Relaxed structures: Pm-3m ScPd3(111) on Fm-3m HfO2(111)

3 cells of ScPd3(111) on 7 of HfO2(111), with [11-2] along [2-31]; the film is strained by −3.0% and −3.0% in the plane and +2.4% along its normal. The learned potential PET-MAD placed the film on the substrate, for up to three pairs of terminations. DFT then relaxed up to 6 Å on each side of the interface, with the rest of the substrate held and the rest of the film rigid, and the same atoms of each slab alone.

The interface (49 Hf, 98 O, 54 Pd and 18 Sc atoms), relaxed in r2SCAN+rVV10:
219
Lattice="-1.7812 9.2553 0 -7.1247 -6.1702 0 0 0 46.08" pbc="T T F"
O -7.123 -4.114 6.578
O -5.342 -1.029 6.578
O -1.779 -1.029 6.578
O -7.123 2.056 6.578
O -3.56 2.056 6.578
O -5.342 5.142 6.578
O -1.779 5.141 6.578
Hf -5.346 -3.091 7.376
Hf -7.128 -0.006 7.376
Hf -3.565 -0.006 7.376
Hf -5.346 3.079 7.376
Hf -1.784 3.079 7.376
Hf -3.565 6.164 7.376
Hf -1.784 9.249 7.376
O -7.124 -2.058 8.109
O -3.561 -2.058 8.109
O -5.343 1.027 8.109
O -1.78 1.027 8.109
O -7.124 4.112 8.109
O -3.561 4.112 8.109
O -1.78 7.197 8.109
O -5.343 -3.087 9.51
O -7.125 -0.002 9.51
O -3.562 -0.002 9.51
O -5.343 3.083 9.51
O -1.781 3.083 9.51
O -3.562 6.168 9.51
O -1.781 9.254 9.51
Hf -7.131 -2.059 10.252
Hf -3.568 -2.059 10.252
Hf -5.35 1.026 10.252
Hf -1.787 1.026 10.252
Hf -7.131 4.111 10.252
Hf -3.568 4.111 10.252
Hf -1.787 7.197 10.252
O -7.125 -4.115 10.98
O -5.344 -1.03 10.98
O -1.781 -1.03 10.98
O -7.125 2.055 10.98
O -3.563 2.055 10.98
O -5.344 5.14 10.98
O -1.782 5.14 10.98
O -7.125 -2.057 12.448
O -3.562 -2.057 12.448
O -5.343 1.028 12.448
O -1.781 1.028 12.448
O -7.125 4.114 12.448
O -3.562 4.114 12.448
O -1.781 7.199 12.448
Hf -7.125 -4.114 13.175
Hf -5.343 -1.028 13.175
Hf -1.781 -1.028 13.175
Hf -7.125 2.057 13.175
Hf -3.562 2.057 13.175
Hf -5.343 5.142 13.175
Hf -1.781 5.142 13.175
O -5.343 -3.085 13.902
O -7.125 0 13.902
O -3.562 0 13.902
O 0 0 13.902
O -5.343 3.085 13.902
O -1.781 3.085 13.902
O -3.562 6.17 13.902
O -7.125 -4.114 15.356
O -5.343 -1.028 15.356
O -1.781 -1.028 15.356
O -7.125 2.057 15.356
O -3.562 2.057 15.356
O -5.343 5.142 15.356
O -1.781 5.142 15.356
Hf -5.343 -3.085 16.083
Hf -7.125 0 16.083
Hf -3.562 0 16.083
Hf 0 0 16.083
Hf -5.343 3.085 16.083
Hf -1.781 3.085 16.083
Hf -3.562 6.17 16.083
O -7.125 -2.057 16.811
O -3.562 -2.057 16.811
O -5.343 1.028 16.811
O -1.781 1.028 16.811
O -7.125 4.114 16.811
O -3.562 4.114 16.811
O -1.781 7.199 16.811
O -5.343 -3.085 18.265
O -7.125 0 18.265
O -3.562 0 18.265
O 0 0 18.265
O -5.343 3.085 18.265
O -1.781 3.085 18.265
O -3.562 6.17 18.265
Hf -7.125 -2.057 18.992
Hf -3.562 -2.057 18.992
Hf -5.343 1.028 18.992
Hf -1.781 1.028 18.992
Hf -7.125 4.114 18.992
Hf -3.562 4.114 18.992
Hf -1.781 7.199 18.992
O -7.125 -4.114 19.719
O -5.343 -1.028 19.719
O -1.781 -1.028 19.719
O -7.125 2.057 19.719
O -3.562 2.057 19.719
O -5.343 5.142 19.719
O -1.781 5.142 19.719
O -7.183 -2.14 21.144
O -5.365 1.13 21.148
O -3.587 4.135 21.148
O -3.492 -2.122 21.166
O -1.763 1.051 21.24
O -1.782 7.187 21.203
O -7.108 4.164 21.255
Hf -5.337 -1.005 21.834
Hf -7.091 -4.109 21.878
Hf -1.829 -1.001 21.925
Hf -7.142 1.973 21.924
Hf -1.725 5.126 21.945
Hf -5.292 5.161 21.933
Hf -3.597 2.02 21.965
O -7.03 -0.083 22.542
O -3.67 -0.045 22.51
O -5.364 -2.89 22.713
O -8.897 3.044 22.655
O -1.939 3.135 22.733
O -5.274 3.165 22.735
O -3.461 6.091 22.729
O -7.142 -4.064 23.945
O -1.917 -0.992 24.014
O -7.064 1.93 24.021
O -3.643 1.818 24.227
O -5.417 5.361 24.18
O -1.502 5.15 24.258
O -5.317 -0.978 24.719
Hf -1.78 9.249 24.727
Hf -1.863 3.015 24.824
Hf -5.359 3.208 24.803
Hf -3.432 6.13 24.811
Hf -5.521 -3.148 24.856
Hf -3.407 -0.087 25.199
Hf -7.098 0.174 25.182
O -3.561 4.114 25.337
O -7.222 4.063 25.456
O -1.83 7.357 25.545
O -1.598 0.996 25.588
O -7.29 -2.649 25.941
O -2.897 -2.016 26.024
O -5.657 1.57 26.002
Sc -7.551 -3.065 27.901
Pd -4.934 -2.572 27.868
Pd -6.737 -0.519 27.878
Pd -4.071 0.015 27.892
Pd -1.386 0.534 27.876
Pd -8.528 1.535 27.867
Sc -5.845 2.007 27.949
Pd -3.129 2.586 27.889
Pd -7.599 4.102 27.864
Pd -4.944 4.589 27.895
Pd -2.295 5.157 27.883
Sc -4.097 7.231 27.958
Pd -7.314 -4.62 30.188
Pd -6.431 -2.049 30.219
Pd -3.774 -1.531 30.228
Sc -8.237 0.009 30.222
Pd -5.549 0.517 30.241
Sc -2.86 1.051 30.23
Pd -7.343 2.565 30.188
Pd -4.653 3.086 30.225
Pd -1.978 3.612 30.214
Sc -6.44 5.137 30.212
Pd -3.774 5.663 30.226
Pd -2.885 8.253 30.197
Pd -6.154 -3.588 32.548
Pd -7.936 -1.533 32.547
Sc -5.265 -1.017 32.547
Pd -2.593 -0.504 32.547
Pd -7.046 1.04 32.547
Pd -4.373 1.554 32.548
Pd -1.703 2.068 32.547
Sc -8.827 3.096 32.547
Pd -6.155 3.609 32.547
Sc -3.483 4.124 32.547
Pd -5.265 6.181 32.547
Pd -2.592 6.696 32.548
Sc -7.64 -3.074 34.891
Pd -4.968 -2.561 34.891
Pd -6.748 -0.503 34.892
Pd -4.078 0.011 34.89
Pd -1.404 0.525 34.892
Pd -8.53 1.552 34.891
Sc -5.858 2.068 34.891
Pd -3.187 2.581 34.891
Pd -7.64 4.125 34.89
Pd -4.967 4.639 34.892
Pd -2.296 5.153 34.89
Sc -4.077 7.209 34.891
Pd -7.343 -4.615 37.214
Pd -6.454 -2.043 37.215
Pd -3.782 -1.531 37.214
Sc -8.234 0.01 37.227
Pd -5.562 0.527 37.214
Sc -2.89 1.038 37.227
Pd -7.344 2.583 37.214
Pd -4.673 3.099 37.215
Pd -2.001 3.611 37.214
Sc -6.453 5.152 37.227
Pd -3.781 5.668 37.214
Pd -2.892 8.24 37.215
Pd -6.144 -3.591 39.514
Pd -7.942 -1.52 39.515
Sc -5.264 -1.017 39.508
Pd -2.599 -0.492 39.515
Pd -7.056 1.028 39.514
Pd -4.363 1.551 39.514
Pd -1.712 2.057 39.514
Sc -8.827 3.097 39.508
Pd -6.161 3.621 39.515
Sc -3.483 4.125 39.508
Pd -5.275 6.17 39.514
Pd -2.582 6.692 39.514

The strained slab of Pm-3m ScPd3(111) alone (54 Pd and 18 Sc atoms), relaxed in r2SCAN+rVV10:
72
Lattice="-1.7812 9.2553 0 -7.1247 -6.1702 0 0 0 25.6" pbc="T T F"
Sc -7.713 -3.085 7.043
Pd -5.043 -2.574 6.982
Pd -6.83 -0.511 6.98
Pd -4.149 0.003 6.982
Pd -1.486 0.517 6.98
Pd -8.606 1.539 6.982
Sc -5.932 2.057 7.043
Pd -3.262 2.567 6.982
Pd -7.712 4.117 6.982
Pd -5.049 4.631 6.98
Pd -2.368 5.145 6.982
Sc -4.151 7.199 7.043
Pd -7.421 -4.625 9.299
Sc -4.749 -4.112 9.283
Pd -6.531 -2.056 9.299
Pd -3.858 -1.542 9.297
Pd -1.188 -1.027 9.299
Pd -5.64 0.517 9.299
Sc -2.968 1.03 9.283
Pd -7.42 2.572 9.297
Pd -4.75 3.086 9.299
Pd -2.077 3.6 9.297
Pd -3.859 5.659 9.299
Sc -1.187 6.172 9.283
Pd -6.24 -3.595 11.629
Pd -3.57 -3.081 11.627
Sc -5.351 -1.025 11.628
Pd -2.679 -0.512 11.628
Sc -0.007 0.004 11.628
Pd -7.132 1.032 11.627
Pd -4.459 1.546 11.629
Pd -1.789 2.061 11.627
Pd -6.241 3.602 11.628
Sc -3.569 4.117 11.628
Pd -0.898 4.63 11.628
Pd -2.678 6.688 11.629
Pd -5.945 -5.138 13.971
Pd -5.054 -2.568 13.971
Sc -2.382 -2.053 13.972
Pd -6.834 -0.51 13.972
Pd -4.164 0.004 13.971
Pd -1.491 0.518 13.972
Sc -5.944 2.06 13.972
Pd -3.273 2.573 13.971
Sc -0.601 3.089 13.972
Pd -5.053 4.632 13.972
Pd -2.382 5.146 13.971
Pd -1.491 7.715 13.971
Sc -4.758 -4.111 16.308
Pd -6.54 -2.05 16.296
Pd -3.868 -1.538 16.295
Pd -1.196 -1.022 16.296
Pd -5.648 0.519 16.295
Sc -2.977 1.031 16.308
Pd -0.305 1.548 16.295
Pd -7.43 2.575 16.295
Pd -4.759 3.091 16.296
Pd -2.087 3.604 16.295
Pd -3.867 5.661 16.295
Sc -1.195 6.173 16.308
Pd -6.23 -3.599 18.595
Pd -3.58 -3.092 18.594
Sc -5.351 -1.024 18.589
Pd -2.685 -0.499 18.596
Sc -0.007 0.004 18.589
Pd -7.142 1.021 18.594
Pd -4.449 1.543 18.595
Pd -1.799 2.05 18.594
Pd -6.247 3.614 18.596
Sc -3.569 4.118 18.589
Pd -0.904 4.642 18.596
Pd -2.668 6.685 18.595
